Relaxed structures from a DFT study of interstitial H in amorphous In-Ga-Zn oxide (In:Ga:Zn = 2:3:1)

They can include metastable forms and reference structures, such as a clean host or a free molecule. Learned potentials proposed many of the starting structures, and made any amorphous part.

A periodic cell (Ga36HIn24O102Zn12, charge +1), relaxed in HSE06:
175
Lattice="13.0351 0 0 0 13.0351 0 0 0 13.0351" pbc="T T T"
Ga 1.672 1.027 0.038
O 0.699 7.822 0.046
Ga 8.557 4.283 0.127
O 11.377 6.8 0.237
Ga 5.519 3.303 0.293
Ga 0.161 6.01 0.341
O 5.599 9.909 0.28
O 3.497 0.842 0.38
Ga 3.594 5.622 0.471
O 6.739 4.649 0.551
O 8.451 0.02 0.963
O 12.524 4.308 0.957
O 8.541 10.265 0.956
In 6.817 11.523 1.009
Ga 4.386 8.771 1.2
O 1.907 5.568 1.293
O 8.057 7.544 1.338
O 11.753 9.633 1.289
In 0.246 11.111 1.259
Zn 9.777 6.621 1.353
Ga 12.006 1.227 1.482
O 0.754 1.677 1.518
O 9.567 4.736 1.566
H 0.498 7.811 1.691
O 11.763 12.483 1.783
In 9.928 11.617 1.873
Ga 4.347 1.044 2.007
O 5.386 2.586 1.986
In 6.417 6.272 2.016
Zn 7.307 1.264 2.142
In 1.173 3.642 2.081
O 5.846 12.963 2.096
O 4.4 5.578 2.155
O 2.967 8.685 2.395
O 0.248 7.364 2.545
O 5.724 8.211 2.505
O 11.037 2.155 2.74
In 11.093 4.224 2.813
In 8.259 9.069 2.892
O 2.817 2.833 2.995
In 2.287 6.894 3.047
In 11.582 8.553 3.024
O 1.189 11.286 3.084
Zn 4.397 3.955 3.197
O 9.924 7.362 3.24
O 7.273 10.907 3.179
O 8.141 2.383 3.391
O 10.1 10.134 3.445
O 3.74 0.296 3.563
O 13.014 4.384 3.615
O 9.413 12.848 3.578
O 7.249 5.502 3.707
Ga 9.707 1.573 3.894
In 2.631 10.062 4
Zn 5.318 12.125 4.006
Ga 2.639 1.519 4.309
Zn 5.63 8.777 4.411
O 4.577 10.403 4.402
Zn 7.14 3.658 4.463
O 12.465 9.548 4.532
Ga 8.155 11.906 4.475
O 0.929 0.938 4.596
O 2.409 5.61 4.627
Ga 0.549 12.178 4.639
O 10.172 4.772 4.672
In 8.777 6.36 4.698
O 5.237 3.669 4.85
O 7.684 8.573 4.898
Ga 0.682 5.124 5.102
O 2.165 8.272 5.088
O 6.756 12.848 5.148
Ga 10.984 10.573 5.209
O 11.845 12.196 5.217
O 10.282 1.947 5.597
O 5.264 7.343 5.737
O 1.836 11.219 5.691
O 9.151 10.974 5.776
O 12.85 6.555 5.913
O 2.811 2.264 5.985
Ga 9.826 3.649 6.133
In 0.321 8.655 6.106
Zn 0.701 2.066 6.198
O 7.998 3.779 6.249
In 3.317 6.894 6.205
Ga 4.19 3.474 6.273
Ga 7.965 9.673 6.399
O 0.464 3.998 6.527
Zn 11.114 0.428 6.571
O 8.283 6.712 6.71
O 6.464 10.637 6.824
O 4.45 12.798 6.838
O 11.579 9.844 6.947
Ga 6.27 12.537 6.93
Ga 3.102 11.523 6.996
O 3.393 4.935 7.136
Ga 6.414 6.933 7.105
O 12.66 1.125 7.427
Ga 12.136 5.779 7.44
O 10.793 4.5 7.501
O 4.992 2.71 7.731
O 7.099 0.852 7.866
O 3.652 9.962 7.859
In 7.009 3.198 7.956
O 11.199 7.279 8.03
Ga 9.414 7.413 7.956
O 0.974 8.579 8.04
O 8.939 9.249 7.961
O 9.998 12.692 8.003
O 6.01 5.451 8.087
Zn 10.288 10.839 8.05
In 1.726 4.177 8.206
O 3.496 7.237 8.277
O 6.361 8.375 8.322
In 3.715 1.213 8.351
Ga 5.433 9.988 8.361
O 2.472 12.544 8.4
O 9.113 2.465 8.586
Ga 8.713 0.69 8.688
O 1.864 2.215 8.733
O 0.33 5.575 8.828
Ga 4.3 5.635 8.924
Ga 2.601 8.732 9.035
In 12.233 8.929 8.99
Ga 0.317 1.268 9.079
O 5.963 11.582 9.15
In 10.69 3.46 9.306
O 8.828 6.934 9.63
Zn 7.689 8.745 9.689
O 3.013 4.538 9.828
O 11.312 10.574 9.795
O 7.065 3.746 9.955
Ga 2.176 11.852 10.047
O 12.227 2.346 10.051
O 0.604 12.847 10.149
O 1.808 10.083 10.171
Ga 0.676 6.452 10.429
O 8.177 0.371 10.527
O 3.978 1.686 10.472
In 7.199 5.732 10.474
O 5.119 6.079 10.541
O 4.602 9.315 10.489
O 2.084 7.637 10.614
Ga 7.026 11.882 10.571
O 12.221 7.61 10.666
O 11.027 4.61 10.925
O 8.003 10.32 10.866
Zn 7.287 2.238 11.05
Ga 3.056 3.2 11.089
Zn 9.906 10.454 11.142
In 10.386 6.56 11.196
Ga 4.993 7.717 11.299
O 6.87 7.807 11.331
O 3.529 12.104 11.251
In 12.389 11.872 11.361
Ga 4.594 0.559 11.846
O 0.647 5.215 11.756
O 1.537 2.49 11.938
In 12.516 3.372 11.923
Ga 1.665 9.031 11.877
Ga 4.41 10.577 11.892
O 8.649 5.723 12.023
O 10.08 8.657 11.959
O 5.915 12.133 12.047
O 10.5 12.027 12.113
O 0.013 10.055 12.171
O 5.923 1.824 12.349
In 9.576 0.823 12.412
O 8.678 2.662 12.361
O 3.939 4.038 12.62
Ga 11.934 8.589 12.73
In 8.039 8.76 12.672
O 11.458 1.704 12.819
O 0.825 12.478 12.849
O 3.063 9.711 12.886
O 4.359 7.246 13.017

A periodic cell (Ga36HIn24O102Zn12, charge +1), relaxed in r2SCAN:
175
Lattice="13.0351 0 0 0 13.0351 0 0 0 13.0351" pbc="T T T"
Ga 1.68 1.072 0.016
Ga 8.658 4.284 0.027
O 0.649 7.95 0.014
O 4.35 7.334 0.087
O 11.308 6.865 0.21
Ga 5.558 3.293 0.284
O 3.499 0.886 0.395
O 6.837 4.59 0.466
Ga 3.646 5.643 0.522
O 5.305 10.021 0.521
Ga 0.124 6.186 0.57
H 2.65 9.478 0.705
O 8.428 0.03 0.96
O 12.539 4.359 1.037
O 8.483 10.231 0.95
In 6.803 11.54 1.032
In 0.269 11.12 1.157
O 8.073 7.498 1.275
O 11.669 9.711 1.269
O 1.984 5.616 1.356
Zn 9.794 6.591 1.375
Ga 12.029 1.241 1.462
O 0.778 1.703 1.512
O 9.576 4.704 1.548
Ga 4.684 8.593 1.512
In 9.982 11.55 1.796
O 11.799 12.491 1.753
O 5.468 2.588 1.992
In 6.614 6.106 2.008
Ga 4.303 1.115 2.053
Zn 7.26 1.296 2.13
In 1.24 3.666 2.09
O 4.606 5.513 2.094
O 5.802 12.985 2.095
O 2.996 8.741 2.274
O 12.97 6.908 2.522
O 11.022 2.162 2.686
O 5.966 8.11 2.706
In 11.171 4.241 2.807
O 2.929 2.766 2.917
In 11.617 8.455 2.926
In 8.229 9.023 2.903
In 1.948 7.075 3.022
O 1.221 11.337 3.003
Zn 4.453 3.978 3.202
O 9.844 7.378 3.246
O 7.247 10.899 3.187
O 8.144 2.355 3.399
O 10.087 10.098 3.421
O 9.476 12.817 3.519
O 3.724 0.267 3.592
O 0.036 4.09 3.741
Ga 9.729 1.552 3.848
O 7.304 5.429 3.782
Zn 5.349 12.123 3.94
In 2.659 10.148 3.955
Ga 2.639 1.522 4.315
O 12.515 9.556 4.387
O 4.615 10.395 4.381
Ga 8.183 11.932 4.418
O 0.903 0.98 4.545
Zn 7.159 3.588 4.5
O 2.372 5.668 4.542
Zn 5.694 8.819 4.571
Ga 0.543 12.214 4.561
O 10.252 4.781 4.685
In 8.816 6.336 4.763
O 5.252 3.641 4.863
O 2.132 8.313 4.959
O 7.702 8.601 4.968
Ga 0.669 5.132 5.071
Ga 10.99 10.566 5.089
O 6.782 12.917 5.058
O 11.855 12.196 5.18
O 10.296 1.932 5.567
O 1.84 11.273 5.644
O 5.254 7.344 5.768
O 9.179 11.047 5.759
O 12.836 6.566 5.889
O 2.747 2.341 5.955
In 0.271 8.673 6.036
Zn 0.608 2.159 6.092
Ga 9.864 3.635 6.123
In 3.277 6.893 6.136
Ga 4.17 3.488 6.27
O 8.031 3.788 6.263
Ga 8.014 9.745 6.398
Zn 11.125 0.422 6.539
O 0.419 4.071 6.565
O 8.266 6.704 6.758
O 11.547 9.82 6.828
O 6.491 10.722 6.782
Ga 6.271 12.63 6.817
O 4.444 12.845 6.777
Ga 3.092 11.57 6.966
O 3.393 4.964 7.123
Ga 6.407 6.972 7.141
O 12.641 1.209 7.384
Ga 12.153 5.752 7.435
O 10.773 4.499 7.523
O 4.988 2.741 7.73
O 7.083 0.88 7.834
O 3.646 9.986 7.811
Zn 10.309 10.877 7.949
In 7.012 3.246 7.977
O 11.205 7.275 8.02
Ga 9.42 7.447 7.961
O 0.976 8.606 7.956
O 8.944 9.292 7.964
O 10.012 12.735 7.996
In 1.726 4.19 8.213
O 6.018 5.51 8.167
O 3.483 7.274 8.232
O 6.311 8.443 8.333
Ga 5.438 10.076 8.255
In 3.756 1.221 8.385
O 2.514 12.559 8.41
Ga 8.686 0.685 8.686
O 9.057 2.475 8.664
O 1.906 2.231 8.755
O 0.315 5.574 8.87
Ga 4.272 5.698 8.944
Ga 0.322 1.335 9.034
Ga 2.577 8.751 8.983
In 12.243 8.955 8.952
O 5.864 11.604 9.181
In 10.675 3.458 9.343
O 8.791 7.006 9.631
Zn 7.653 8.783 9.68
O 11.305 10.639 9.689
O 3.001 4.586 9.843
O 6.955 3.77 9.993
O 12.271 2.404 10.06
O 1.717 10.116 10.086
Ga 2.143 11.885 10.051
O 0.569 12.876 10.061
O 8.114 0.354 10.511
O 4.018 1.715 10.499
In 7.147 5.773 10.478
Ga 0.66 6.437 10.486
O 5.048 6.143 10.592
O 2.053 7.668 10.567
O 12.236 7.653 10.63
Ga 6.965 11.871 10.578
O 4.422 9.363 10.703
O 11.03 4.639 10.949
O 7.981 10.335 10.853
Zn 7.275 2.228 11.01
Zn 9.892 10.504 11.001
Ga 3.087 3.241 11.099
In 10.407 6.599 11.15
O 6.819 7.864 11.349
In 12.317 12.015 11.319
O 3.449 12.144 11.313
Ga 4.945 7.769 11.379
Ga 1.445 9.068 11.718
Ga 4.596 0.575 11.881
O 1.559 2.556 11.941
O 0.616 5.326 11.912
O 10.103 8.725 11.852
In 12.545 3.46 11.969
O 8.657 5.782 11.987
Ga 4.3 10.643 12.043
O 12.897 10.146 12.075
O 10.432 12.02 12.107
O 5.86 12.077 12.083
O 8.772 2.704 12.184
In 9.566 0.844 12.422
O 5.98 1.782 12.378
O 3.983 4.063 12.624
In 8.147 8.716 12.62
Ga 11.877 8.654 12.727
O 11.494 1.708 12.784
O 0.806 12.547 12.769
O 2.595 10.012 12.914

A periodic cell (Ga36HIn24O102Zn12, charge +1), relaxed in HSE06:
175
Lattice="13.0351 0 0 0 13.0351 0 0 0 13.0351" pbc="T T T"
Ga 1.665 1.074 0.02
Ga 8.648 4.279 0.046
O 4.356 7.338 0.097
O 11.3 6.867 0.207
Ga 5.551 3.307 0.288
O 3.487 0.88 0.39
O 6.838 4.589 0.499
Ga 3.647 5.652 0.536
O 5.286 10.045 0.546
Ga 0.119 6.187 0.565
H 2.638 9.472 0.698
O 8.485 10.247 0.941
O 8.445 0.026 0.962
O 12.538 4.367 1.038
In 6.801 11.537 1.028
In 0.233 11.149 1.181
O 8.076 7.515 1.287
O 11.71 9.702 1.265
O 1.985 5.62 1.359
Zn 9.79 6.593 1.385
Ga 12.014 1.26 1.462
O 0.762 1.715 1.508
O 9.592 4.707 1.547
Ga 4.667 8.607 1.519
O 11.745 12.508 1.714
In 9.932 11.588 1.847
Ga 4.317 1.091 2.027
O 5.449 2.575 1.98
In 6.608 6.121 2.017
Zn 7.266 1.295 2.138
In 1.223 3.678 2.089
O 4.62 5.501 2.089
O 5.817 12.978 2.093
O 2.98 8.73 2.282
O 12.977 6.934 2.5
O 11.017 2.166 2.704
O 5.955 8.105 2.692
In 11.166 4.235 2.81
O 2.898 2.795 2.923
In 11.625 8.463 2.913
In 8.245 9.033 2.903
In 1.934 7.075 3.022
O 1.198 11.325 3.017
Zn 4.445 3.963 3.197
O 7.279 10.902 3.173
O 9.858 7.397 3.252
O 8.137 2.358 3.413
O 10.098 10.11 3.406
O 3.724 0.285 3.569
O 9.454 12.835 3.553
O 0.026 4.131 3.725
O 7.328 5.448 3.772
Ga 9.721 1.567 3.867
Zn 5.329 12.127 3.944
In 2.641 10.134 3.961
Ga 2.639 1.535 4.295
O 4.602 10.385 4.325
O 12.502 9.526 4.396
Ga 8.17 11.926 4.438
Zn 7.164 3.613 4.514
O 2.36 5.691 4.544
O 0.919 0.975 4.564
Zn 5.693 8.815 4.553
Ga 0.557 12.217 4.582
O 10.239 4.783 4.683
In 8.829 6.35 4.752
O 5.255 3.671 4.861
O 2.121 8.314 4.972
O 7.702 8.611 4.952
Ga 0.676 5.118 5.081
Ga 10.996 10.558 5.089
O 6.763 12.893 5.07
O 11.867 12.181 5.185
O 10.295 1.94 5.576
O 1.867 11.286 5.64
O 9.176 11.026 5.747
O 5.247 7.36 5.776
O 2.782 2.328 5.942
O 12.841 6.546 5.903
In 0.253 8.642 6.034
Zn 0.669 2.131 6.148
Ga 9.867 3.641 6.124
In 3.282 6.887 6.127
Ga 4.186 3.49 6.271
O 8.037 3.776 6.284
Ga 8.011 9.735 6.397
Zn 11.134 0.425 6.543
O 0.452 4.056 6.567
O 8.26 6.716 6.737
O 11.534 9.798 6.814
O 6.491 10.713 6.781
Ga 6.272 12.621 6.836
O 4.451 12.84 6.803
Ga 3.094 11.575 6.98
O 3.396 4.962 7.112
Ga 6.402 6.975 7.14
O 12.658 1.179 7.401
Ga 12.153 5.744 7.443
O 10.796 4.473 7.522
O 5.006 2.727 7.718
O 7.107 0.873 7.827
O 3.646 9.993 7.823
Zn 10.315 10.866 7.941
In 7.027 3.206 7.981
O 11.186 7.26 7.994
Ga 9.403 7.438 7.96
O 0.946 8.63 7.951
O 8.937 9.278 7.957
O 10.002 12.72 7.981
In 1.743 4.212 8.217
O 6.007 5.525 8.167
O 3.456 7.269 8.217
O 6.313 8.444 8.334
Ga 5.439 10.073 8.254
In 3.748 1.24 8.378
O 2.523 12.573 8.415
Ga 8.697 0.673 8.698
O 1.899 2.243 8.709
O 9.077 2.458 8.69
O 0.32 5.571 8.868
In 12.21 8.92 8.937
Ga 0.333 1.334 9.048
Ga 4.278 5.718 8.95
Ga 2.549 8.748 8.963
O 5.889 11.591 9.176
In 10.692 3.446 9.338
O 8.789 6.991 9.63
Zn 7.65 8.775 9.691
O 11.309 10.606 9.671
O 3.026 4.577 9.836
O 6.984 3.77 9.975
Ga 2.168 11.887 10.049
O 12.283 2.409 10.063
O 1.753 10.123 10.086
O 0.598 12.886 10.083
O 8.103 0.352 10.506
O 3.991 1.711 10.493
In 7.154 5.765 10.466
Ga 0.634 6.439 10.49
O 2.017 7.675 10.539
O 5.071 6.163 10.588
O 12.198 7.625 10.605
Ga 6.968 11.865 10.585
O 4.454 9.361 10.735
O 11.023 4.629 10.938
O 7.988 10.334 10.854
Zn 7.28 2.23 11.017
Zn 9.9 10.507 10.998
Ga 3.091 3.247 11.11
In 10.396 6.581 11.168
In 12.343 11.982 11.293
O 3.459 12.14 11.322
Ga 4.979 7.773 11.403
O 6.847 7.86 11.373
Ga 1.448 9.071 11.705
Ga 4.587 0.578 11.875
O 1.56 2.559 11.945
O 0.599 5.32 11.906
O 10.107 8.725 11.858
In 12.54 3.467 11.968
O 8.651 5.754 11.979
O 10.452 12.075 12.005
O 12.896 10.133 12.054
Ga 4.299 10.64 12.055
O 5.868 12.084 12.086
O 8.738 2.682 12.239
In 9.582 0.849 12.429
O 5.947 1.808 12.356
O 3.986 4.082 12.622
In 8.168 8.723 12.63
Ga 11.883 8.65 12.722
O 11.472 1.756 12.803
O 0.782 12.548 12.791
O 2.596 9.994 12.906
O 0.64 7.931 13.004

A periodic cell (Ga36HIn24O102Zn12, charge +1), relaxed in r2SCAN:
175
Lattice="13.0351 0 0 0 13.0351 0 0 0 13.0351" pbc="T T T"
Ga 1.682 1.08 0.036
Ga 8.589 4.28 0.115
Ga 5.532 3.306 0.305
O 11.319 6.867 0.251
O 5.636 9.882 0.265
O 3.503 0.891 0.39
O 6.776 4.635 0.518
Ga 3.658 5.635 0.509
Ga 0.073 6.24 0.739
O 8.421 0.052 0.987
O 12.556 4.381 0.979
O 8.546 10.278 0.979
In 6.816 11.535 1.045
Ga 4.373 8.779 1.206
In 0.294 11.104 1.238
O 1.953 5.596 1.29
O 8.028 7.56 1.31
O 11.728 9.674 1.293
Zn 9.733 6.63 1.36
Ga 12.027 1.224 1.522
O 0.764 1.722 1.518
O 9.589 4.734 1.568
In 9.988 11.594 1.838
O 11.825 12.482 1.833
O 5.445 2.57 2.002
In 6.449 6.278 2.01
Ga 4.3 1.083 2.059
Zn 7.247 1.295 2.146
In 1.24 3.67 2.097
O 4.512 5.491 2.121
O 5.795 12.96 2.116
O 2.906 8.737 2.368
O 5.684 8.217 2.52
O 13 6.902 2.589
O 11.007 2.167 2.716
In 11.139 4.245 2.831
In 8.277 9.071 2.909
O 2.899 2.762 2.958
In 11.632 8.461 2.967
In 2.017 7.035 3.052
O 1.225 11.346 3.068
Zn 4.44 3.951 3.22
O 9.859 7.393 3.238
O 7.25 10.906 3.209
O 8.129 2.376 3.403
O 10.12 10.123 3.442
O 3.726 0.27 3.614
O 9.452 12.832 3.569
O 0.012 4.122 3.717
O 7.25 5.489 3.718
Ga 9.702 1.569 3.883
In 2.653 10.116 3.993
Zn 5.341 12.127 4.012
Ga 2.635 1.512 4.347
Zn 5.627 8.78 4.415
Zn 7.145 3.651 4.466
O 12.498 9.54 4.461
O 4.593 10.417 4.469
Ga 8.172 11.922 4.471
O 0.899 0.969 4.582
O 2.378 5.624 4.555
Ga 0.54 12.199 4.619
O 10.215 4.793 4.693
In 8.776 6.356 4.72
O 5.245 3.642 4.88
O 7.664 8.574 4.92
O 2.128 8.287 5.033
Ga 0.663 5.127 5.075
Ga 10.987 10.566 5.143
O 6.778 12.88 5.147
O 11.843 12.2 5.214
O 10.295 1.952 5.591
O 5.255 7.336 5.72
O 1.816 11.233 5.693
O 9.161 10.985 5.785
O 12.842 6.568 5.885
O 2.758 2.297 6.01
Zn 0.6 2.138 6.125
Ga 9.839 3.653 6.144
In 0.299 8.679 6.096
O 8.007 3.799 6.242
In 3.292 6.886 6.151
Ga 4.168 3.481 6.288
Ga 7.959 9.687 6.402
Zn 11.12 0.432 6.562
O 0.417 4.05 6.559
O 8.274 6.704 6.733
O 4.447 12.823 6.806
O 11.583 9.872 6.912
O 6.473 10.666 6.851
Ga 6.274 12.564 6.924
Ga 3.107 11.536 6.977
O 3.362 4.946 7.134
Ga 6.402 6.945 7.097
O 12.636 1.204 7.429
Ga 12.139 5.783 7.421
O 10.768 4.531 7.528
O 4.961 2.741 7.763
O 3.652 9.972 7.839
O 7.085 0.889 7.871
In 6.991 3.246 7.955
O 11.216 7.308 8.005
Ga 9.427 7.416 7.952
O 0.97 8.576 8.037
O 8.947 9.263 7.967
Zn 10.255 10.871 7.996
O 10 12.731 8
O 5.993 5.451 8.07
In 1.704 4.18 8.224
O 3.488 7.256 8.243
In 3.716 1.202 8.349
O 6.353 8.386 8.317
Ga 5.427 10.007 8.381
O 2.463 12.543 8.393
O 9.097 2.51 8.609
Ga 8.708 0.727 8.687
O 1.882 2.237 8.836
O 0.31 5.6 8.846
Ga 4.279 5.658 8.91
Ga 2.609 8.756 9.014
In 12.215 9.01 8.957
Ga 0.302 1.309 9.085
O 5.91 11.632 9.16
In 10.678 3.505 9.356
O 8.832 6.947 9.627
Zn 7.697 8.755 9.672
O 11.29 10.659 9.772
O 2.976 4.587 9.868
O 7 3.762 9.972
O 12.208 2.357 10.101
Ga 2.162 11.868 10.053
O 0.592 12.874 10.136
O 1.79 10.093 10.162
Ga 0.647 6.578 10.375
O 8.173 0.385 10.529
O 4.029 1.677 10.474
In 7.187 5.748 10.495
O 5.091 6.096 10.531
O 4.602 9.344 10.461
O 2.123 7.65 10.608
O 12.203 7.683 10.645
Ga 7.011 11.909 10.56
O 7.981 10.341 10.851
Zn 7.285 2.25 11.038
Ga 3.1 3.172 11.047
O 11.121 4.69 10.951
Zn 9.891 10.487 11.108
In 10.374 6.622 11.208
Ga 4.975 7.739 11.283
O 6.857 7.816 11.305
O 3.517 12.125 11.26
In 12.361 11.953 11.387
O 0.668 5.306 11.762
Ga 4.613 0.562 11.875
H 1.591 5.08 11.919
O 10.062 8.711 11.941
Ga 1.664 9.057 11.88
Ga 4.433 10.601 11.885
O 1.545 2.584 11.962
In 12.469 3.377 12.004
O 8.664 5.735 12.023
O 5.908 12.129 12.059
O 8.765 2.713 12.245
O 0.016 10.125 12.176
O 10.472 12.005 12.194
In 9.551 0.83 12.431
O 5.965 1.815 12.375
O 3.947 4.044 12.608
Ga 11.926 8.651 12.725
In 7.988 8.816 12.663
O 11.472 1.673 12.843
O 0.843 12.53 12.839
O 3.08 9.736 12.878
O 4.372 7.264 13.016
O 0.67 7.86 13.014

A periodic cell (Ga36HIn24O102Zn12, charge +1), relaxed in HSE06:
175
Lattice="13.0351 0 0 0 13.0351 0 0 0 13.0351" pbc="T T T"
Ga 1.674 1.078 0.036
Ga 8.592 4.274 0.133
Ga 5.526 3.325 0.305
O 11.308 6.87 0.251
O 5.572 9.935 0.318
O 3.496 0.877 0.382
O 6.785 4.638 0.53
Ga 3.652 5.643 0.513
Ga 0.065 6.243 0.74
O 8.439 0.05 0.99
O 12.562 4.391 0.964
O 8.553 10.297 0.966
In 6.812 11.527 1.045
Ga 4.346 8.777 1.216
O 1.954 5.603 1.297
O 8.036 7.582 1.338
O 11.778 9.656 1.291
In 0.261 11.13 1.25
Zn 9.735 6.627 1.381
Ga 12.011 1.241 1.514
O 0.748 1.737 1.505
O 9.604 4.733 1.574
O 11.773 12.497 1.79
In 9.934 11.643 1.892
Ga 4.324 1.054 2.028
O 5.428 2.557 1.984
In 6.449 6.284 2.02
In 1.219 3.683 2.09
O 4.538 5.461 2.094
O 5.819 12.953 2.123
Zn 7.259 1.294 2.157
O 2.882 8.731 2.378
O 5.649 8.185 2.508
O 13.002 6.927 2.569
O 11.007 2.169 2.736
In 11.127 4.237 2.848
In 8.316 9.084 2.917
O 2.861 2.799 2.965
In 11.644 8.472 2.96
In 1.994 7.042 3.056
O 1.197 11.331 3.079
Zn 4.431 3.934 3.21
O 7.294 10.905 3.196
O 9.88 7.41 3.252
O 8.125 2.382 3.419
O 10.143 10.14 3.426
O 3.725 0.294 3.586
O 9.429 12.851 3.61
O -0.001 4.168 3.695
O 7.273 5.505 3.712
Ga 9.696 1.584 3.904
In 2.637 10.108 3.997
Zn 5.315 12.143 4.033
Ga 2.631 1.529 4.322
Zn 5.627 8.779 4.391
O 4.581 10.413 4.409
Zn 7.148 3.673 4.486
O 12.486 9.51 4.476
Ga 8.157 11.915 4.495
O 0.912 0.965 4.595
O 2.363 5.651 4.553
Ga 0.552 12.202 4.636
O 10.195 4.8 4.697
In 8.781 6.377 4.717
O 5.243 3.67 4.874
O 7.673 8.575 4.903
O 2.121 8.291 5.05
Ga 0.67 5.111 5.084
Ga 10.997 10.559 5.147
O 11.856 12.187 5.224
O 6.761 12.852 5.171
O 10.295 1.964 5.602
O 5.248 7.359 5.727
O 1.843 11.249 5.687
O 9.161 10.959 5.773
O 12.842 6.544 5.896
O 2.791 2.283 5.993
Ga 9.837 3.661 6.148
In 3.3 6.882 6.14
In 0.284 8.641 6.093
Zn 0.655 2.109 6.173
Ga 4.179 3.486 6.285
O 8.01 3.786 6.269
Ga 7.957 9.673 6.4
Zn 11.127 0.436 6.568
O 0.447 4.031 6.556
O 8.261 6.716 6.722
O 6.469 10.644 6.844
O 4.454 12.811 6.832
O 11.567 9.847 6.902
Ga 3.106 11.539 6.994
Ga 6.275 12.546 6.959
O 3.355 4.945 7.115
Ga 6.39 6.947 7.1
O 12.652 1.173 7.444
Ga 12.134 5.773 7.428
O 10.789 4.5 7.531
O 4.974 2.729 7.748
O 7.098 0.886 7.871
O 3.651 9.977 7.859
In 6.992 3.236 7.968
O 5.964 5.446 8.04
O 11.188 7.288 7.983
Ga 9.401 7.408 7.961
O 0.94 8.594 8.029
O 8.934 9.25 7.965
Zn 10.256 10.866 7.986
O 9.98 12.724 7.983
In 1.72 4.198 8.223
O 3.464 7.251 8.226
In 3.712 1.216 8.336
O 6.347 8.377 8.334
Ga 5.429 10 8.384
O 2.473 12.556 8.4
Ga 8.71 0.722 8.698
O 9.099 2.502 8.661
O 1.879 2.246 8.789
O 0.316 5.597 8.837
Ga 4.286 5.677 8.91
In 12.177 8.975 8.935
Ga 2.578 8.749 8.991
Ga 0.318 1.306 9.095
O 5.954 11.619 9.14
In 10.698 3.486 9.353
O 8.827 6.937 9.64
Zn 7.685 8.749 9.693
O 11.296 10.63 9.747
O 3.007 4.576 9.854
O 7.015 3.782 9.969
O 12.229 2.362 10.1
Ga 2.184 11.868 10.052
O 1.819 10.098 10.156
O 0.617 12.877 10.151
Ga 0.632 6.572 10.375
O 8.167 0.382 10.53
O 4.008 1.668 10.462
In 7.2 5.749 10.525
O 5.124 6.134 10.512
O 4.649 9.359 10.5
O 2.096 7.656 10.577
O 12.176 7.653 10.611
Ga 7.014 11.901 10.57
O 11.115 4.672 10.945
O 7.99 10.338 10.858
Zn 7.291 2.261 11.04
Ga 3.113 3.174 11.052
Zn 9.899 10.5 11.093
In 10.381 6.601 11.219
Ga 5.007 7.755 11.308
O 3.526 12.122 11.27
O 6.886 7.817 11.359
In 12.384 11.922 11.358
O 0.675 5.282 11.735
Ga 4.613 0.565 11.864
H 1.596 5.072 11.896
O 10.085 8.715 11.933
Ga 1.657 9.054 11.858
Ga 4.413 10.598 11.915
O 1.554 2.578 11.957
In 12.475 3.379 12
O 8.678 5.724 12.036
O 5.919 12.145 12.06
O 10.492 12.054 12.097
O 0.013 10.113 12.155
O 5.933 1.848 12.348
O 8.736 2.694 12.291
In 9.559 0.831 12.428
O 3.95 4.064 12.596
Ga 11.932 8.647 12.723
In 8.058 8.807 12.674
O 11.446 1.721 12.856
O 3.052 9.719 12.874
O 0.817 12.534 12.854
O 4.356 7.271 13.013
O 0.653 7.827 12.955
